Relaxed point defects in CrZrSbO6 (P42nm)

Each is one defect in a periodic cell, named by the atoms that it adds and removes. Nearby atoms may have rearranged, and its site needn't be the most stable one. Unless it was free, the lattice is the bulk crystal's, which may come from another functional.

One O vacancy (Cr8O47Sb8Zr8), relaxed in r2SCAN+U:
71
Lattice="9.4184 0 0 0 -9.4184 0 -14.1276 9.4184 -9.3572" pbc="T T T"
O -10.866 1.404 -9.282
O -6.107 1.435 -9.281
O -12.724 3.277 -9.276
O -7.983 3.3 -9.277
O -10.831 6.15 -9.308
O -6.141 6.108 -9.301
O -12.687 8.02 -9.313
O -8.018 7.974 -9.305
O -5.687 -0.981 -7.918
O -8.506 5.625 -7.854
O -10.373 -0.94 -7.848
O -8.462 0.943 -7.837
O -3.797 0.91 -7.794
Sb -2.399 2.32 -7.795
Sb -7.052 2.352 -7.795
O -10.394 3.736 -7.836
O -5.644 3.76 -7.834
O -3.764 5.67 -7.835
Sb -7.11 7.007 -7.84
Sb -11.776 7.076 -7.817
O -7.942 -1.488 -6.288
Zr -4.883 -0.177 -6.322
Zr -9.423 -0.008 -6.281
O -7.944 3.231 -6.262
Zr -9.439 4.692 -6.278
Zr -4.713 4.709 -6.267
O -6.194 6.185 -6.281
O -1.481 6.184 -6.276
O -3.24 -1.458 -6.236
O -6.164 1.469 -6.223
O -1.502 1.469 -6.221
O -3.241 3.211 -6.215
Cr -7.079 -2.367 -4.7
Cr -2.339 -2.379 -4.678
O -5.692 -0.98 -4.667
Cr 2.329 2.369 -4.665
Cr -2.257 2.45 -4.675
O -3.765 -3.801 -4.62
O 0.923 -3.785 -4.637
O -0.933 -0.943 -4.628
O 0.906 0.942 -4.627
O -5.65 3.778 -4.62
O -0.915 3.793 -4.593
O -3.308 -6.151 -3.188
O 1.403 -6.1 -3.156
O -1.39 -3.309 -3.164
O 3.293 -3.313 -3.179
O -3.269 -1.491 -3.191
O 1.395 -1.416 -3.178
Sb -4.568 0.151 -3.239
O -1.444 1.4 -3.188
O 3.214 1.442 -3.177
Sb -4.713 -4.716 -3.131
Sb 0.046 -4.667 -3.094
Sb -0.008 -0.005 -3.139
O 3.899 -0.806 -1.687
Zr 2.363 -7.081 -1.587
Zr -2.344 -7.047 -1.564
O -0.855 -5.57 -1.571
O 3.84 -5.605 -1.578
O 5.583 -3.857 -1.572
O 0.916 -3.795 -1.552
Zr -2.374 -2.344 -1.612
Zr 2.436 -2.278 -1.616
O -0.889 -0.862 -1.578
O 0.857 0.884 -1.584
O 5.628 0.923 -1.471
Cr 0.016 -4.698 0.001
Cr 4.688 -4.731 -0.008
Cr 0.012 0.013 -0.022
Cr 4.713 0.01 -0.028
